Relaxed surfaces of ZrSc5N4 (F222)

Miller indices refer to the conventional cell with roughly a = 9.0 Å, b = 6.4 Å, c = 19.2 Å. A slab's termination, or an adsorbate's site, needn't be the most stable one. Unless it was free, the lattice is the bulk crystal's, which may come from another functional.

A (013) slab (40 N, 50 Sc and 10 Zr atoms), relaxed in r2SCAN+rVV10:
100
Lattice="9.0976 0 0 0 13.6006 0 0 0 24.2127" pbc="T T F"
Sc 2.238 8.014 7.525
Sc 0.13 10.205 7.525
N 0.01 12.461 7.532
N 2.323 1.14 7.575
Zr 4.575 1.204 7.577
N 6.81 1.154 7.557
Sc 2.382 3.293 7.645
N 4.553 3.361 7.574
Sc 6.712 3.386 7.561
N 6.819 5.664 7.647
N 0.017 7.947 7.611
N 4.507 7.936 7.623
Sc 6.825 7.864 7.644
N 2.26 10.142 7.59
Sc 4.417 10.084 7.632
Sc 6.92 12.558 7.64
Zr 9.089 1.072 7.675
Sc 4.63 5.679 7.68
Sc 8.994 5.762 7.666
Sc 2.198 12.492 7.663
Sc 2.202 1.104 9.798
Sc 6.9 1.07 9.848
N 2.294 3.395 9.834
N 0.006 5.676 9.803
N 4.556 5.666 9.826
Sc 6.816 5.71 9.814
Sc 4.629 7.907 9.783
N 6.824 7.923 9.797
Sc 9.011 7.886 9.838
N 4.535 10.163 9.794
Zr 0 12.512 9.814
N 2.271 12.466 9.839
N 6.82 12.464 9.82
N 9.096 1.178 9.854
Sc 0.093 3.402 9.892
Sc 4.478 3.471 9.895
Sc 2.296 5.607 9.873
Sc 6.745 10.213 9.892
Sc 2.334 10.278 9.888
Zr 4.543 12.42 9.867
Sc 2.276 3.455 12.035
Sc 0.095 5.654 12.003
Zr 4.544 10.25 12.043
Sc 6.74 12.454 12.018
N 6.822 1.154 12.127
Sc 9.007 1.213 12.106
N 0.005 3.414 12.099
N 4.553 3.391 12.114
Sc 4.458 5.591 12.107
N 2.273 5.651 12.086
N 0 7.904 12.076
Sc 6.905 8.006 12.126
N 2.27 10.201 12.118
N 6.819 10.204 12.094
Sc 2.356 12.399 12.086
N 4.548 12.501 12.137
Sc 4.644 1.151 12.21
Sc 6.825 3.349 12.178
Sc 2.191 7.951 12.194
Zr 9.093 10.155 12.17
Sc 6.844 1.197 14.339
Sc 9.027 3.334 14.318
Sc 4.642 3.402 14.32
Zr 9.092 7.985 14.345
Sc 6.882 10.127 14.325
Sc 2.196 10.193 14.32
N 0.007 1.138 14.387
Sc 2.267 1.095 14.398
N 4.555 1.129 14.41
N 6.843 3.409 14.379
N 4.548 5.627 14.359
Sc 2.351 5.735 14.365
Sc 6.751 5.701 14.415
N 2.271 7.941 14.393
Zr 4.549 7.894 14.399
N 6.82 7.939 14.374
N 9.084 10.242 14.419
Sc 0.08 12.498 14.43
N 2.275 12.482 14.416
Sc 4.462 12.519 14.374
Sc 4.445 1.043 16.547
Sc 0.081 1.126 16.533
Zr 4.54 5.733 16.538
Sc 6.747 7.913 16.549
N 2.27 1.141 16.566
N 0.004 3.444 16.639
Sc 6.931 3.511 16.568
Zr 0.026 5.601 16.636
N 6.872 5.665 16.638
Sc 2.371 7.848 16.573
N 6.809 10.263 16.623
Sc 8.965 10.322 16.581
Sc 2.276 12.541 16.569
N 4.566 12.458 16.602
N 9.056 12.469 16.59
Sc 2.163 3.418 16.652
N 2.261 5.651 16.655
N 4.559 7.944 16.68
Sc 4.679 10.201 16.688
Sc 6.787 12.391 16.688

A (100) slab (24 N, 30 Sc and 6 Zr atoms), relaxed in r2SCAN+rVV10 with the first 20 atoms held:
60
Lattice="6.4093 0 0 -3.2046 9.6202 0 0 0 26.5332" pbc="T T F"
Sc 3.243 1.541 12.049
Sc -0.039 8.08 12.049
N 1.602 0.003 12.125
N 4.807 3.236 12.125
Sc -0.075 4.81 12.125
Sc 3.279 4.81 12.125
N -1.602 6.384 12.125
N 1.602 9.617 12.125
Sc -0.039 1.541 12.201
Sc 3.243 8.08 12.201
Sc 4.851 3.266 14.314
Sc -1.646 6.354 14.314
Zr 1.535 0 14.399
Zr 4.874 0 14.399
N 0 1.649 14.399
N 0 4.811 14.399
N 3.205 4.81 14.399
N 3.205 7.972 14.399
Sc 1.558 3.266 14.484
Sc 1.646 6.354 14.484
Sc 0.079 1.505 7.519
Sc 3.126 8.115 7.519
N 4.829 0.002 7.553
N 1.594 3.23 7.6
Sc 0.118 4.784 7.625
Sc 3.087 4.836 7.625
N 1.61 6.39 7.6
N -1.624 9.618 7.553
Sc 3.156 1.529 7.666
Sc 0.049 8.092 7.666
N 3.201 1.641 9.829
Sc 1.642 3.25 9.78
N 0.003 4.802 9.809
N 3.202 4.819 9.809
Sc 1.563 6.37 9.78
N 0.004 7.98 9.829
Zr 4.737 0.007 9.862
Sc 4.754 3.266 9.925
Sc -1.549 6.354 9.925
Zr -1.533 9.614 9.862
Sc 0.043 1.547 16.613
Sc 3.162 8.073 16.613
N 4.81 0.014 16.686
Sc 3.169 1.556 16.712
N 1.606 3.24 16.685
Sc 0.072 4.804 16.652
Sc 3.133 4.816 16.652
N 1.598 6.38 16.685
Sc 0.036 8.064 16.712
N -1.605 9.606 16.686
Zr 4.714 0.028 18.841
Sc 1.656 3.264 18.838
Sc 1.549 6.356 18.838
Zr -1.509 9.592 18.841
N 3.204 1.63 18.945
N -0.027 4.805 18.893
N 3.232 4.815 18.893
N 0.001 7.99 18.945
Sc 4.732 3.293 18.997
Sc -1.527 6.327 18.997

A (012) slab (32 N, 40 Sc and 8 Zr atoms), relaxed in r2SCAN+rVV10 with the first 32 atoms held:
80
Lattice="9.0976 0 0 4.5488 11.5597 0 0 0 25.3597" pbc="T T F"
N 2.274 0.886 10.677
N 6.823 0.891 10.68
Zr 9.098 0.851 10.734
N 4.549 10.188 11.098
Sc 11.448 10.299 11.126
Sc 6.747 10.256 11.19
Sc 4.634 7.978 11.498
Sc 9.012 7.929 11.571
N 6.823 7.978 11.551
Sc 6.823 5.821 11.95
N 4.549 5.78 12.012
N 9.098 5.779 12.012
Sc 2.274 5.738 12.074
N 2.274 3.582 12.473
Sc 4.464 3.631 12.453
Sc 9.183 3.582 12.526
Sc 2.199 1.304 12.834
Sc 6.899 1.261 12.898
N 9.098 1.372 12.926
Zr 4.549 10.708 13.29
N 6.823 10.674 13.347
N 11.372 10.669 13.344
Zr 9.098 10.634 13.401
N 9.098 8.411 13.765
Sc 6.899 8.522 13.793
Sc 11.296 8.479 13.857
Sc 4.464 6.152 14.238
Sc 9.183 6.201 14.165
N 11.372 6.201 14.218
Sc 2.274 4.044 14.617
N 4.549 4.003 14.679
N 9.098 4.003 14.679
Sc 2.08 4.561 7.504
N 9.092 4.532 7.679
Sc 6.977 4.633 7.654
Zr 9.081 2.507 8.034
N 2.237 2.561 7.996
N 6.855 2.587 8.027
Zr 4.547 2.589 8.134
N 4.554 0.397 8.439
Sc 2.401 0.464 8.527
Sc 6.713 0.436 8.552
N 11.374 9.747 8.92
Sc 9.231 9.761 8.86
Sc 4.434 9.712 8.97
Sc 11.366 7.659 9.27
N 4.521 7.645 9.413
Sc 6.842 7.593 9.432
N 9.119 7.66 9.389
N 6.845 5.401 9.67
Sc 9.053 5.493 9.739
Sc 4.623 5.401 9.775
Sc 6.72 3.059 10.224
N 4.542 3.161 10.242
Sc 2.364 3.023 10.274
Zr 4.555 0.917 10.659
Sc 6.814 3.973 14.69
Sc 4.648 1.805 15.142
N 6.824 1.801 15.147
Sc 9.001 1.855 15.098
Sc 6.86 10.962 15.624
Sc 11.311 11.03 15.581
N 9.088 11.113 15.685
Zr 9.077 8.848 15.916
N 6.798 8.79 16.001
N 11.408 8.808 15.99
Zr 4.539 8.802 16.064
Sc 11.464 6.716 16.377
N 4.536 6.677 16.48
Sc 6.702 6.678 16.475
Sc 4.646 4.439 16.78
Sc 8.971 4.398 16.795
N 6.816 4.456 16.811
Sc 6.817 2.321 17.239
N 4.519 2.268 17.278
N 9.117 2.293 17.308
Sc 2.28 2.363 17.341
Sc 4.352 0.244 17.704
N 2.259 0.346 17.655
Sc 0.227 0.296 17.878

A (001) slab (16 N, 20 Sc and 4 Zr atoms), relaxed in r2SCAN+rVV10 with the first 20 atoms held:
40
Lattice="5.5643 0 0 -1.873 5.2396 0 0 0 32.6527" pbc="T T F"
N 2.782 0 12.385
Sc 0.967 1.225 12.414
Sc 2.724 4.015 12.414
N 0 0 13.959
Sc 3.662 1.249 13.959
N 1.846 2.62 13.958
Sc 0.029 3.991 13.959
N 2.782 0 15.533
Sc 1.018 1.297 15.503
Sc 2.673 3.943 15.503
N 1.846 2.62 17.12
Sc 3.621 1.322 17.228
Sc 0.071 3.918 17.228
N 2.782 0 18.772
Zr 0.961 1.365 18.769
N -0.937 2.62 18.766
Zr 2.73 3.875 18.769
Sc 3.665 1.385 20.309
Sc 0.026 3.854 20.309
N 1.846 2.62 20.417
Sc 3.848 1.206 7.643
Sc -0.157 4.033 7.643
N 0 0 7.71
N 2.782 0 9.082
N -0.937 2.62 9.081
Zr 0.882 1.286 9.162
Zr 2.809 3.954 9.162
Sc 3.747 1.229 10.708
Sc -0.056 4.011 10.708
N 0 0 10.784
Sc 0.873 1.4 22.019
N -0.937 2.62 21.966
Sc 2.818 3.839 22.019
Sc 3.755 1.34 23.56
Sc -0.063 3.899 23.56
N 0 0 23.688
N 1.846 2.62 23.656
N -0.937 2.62 24.956
Sc 0.75 1.441 25.078
Sc 2.941 3.799 25.078
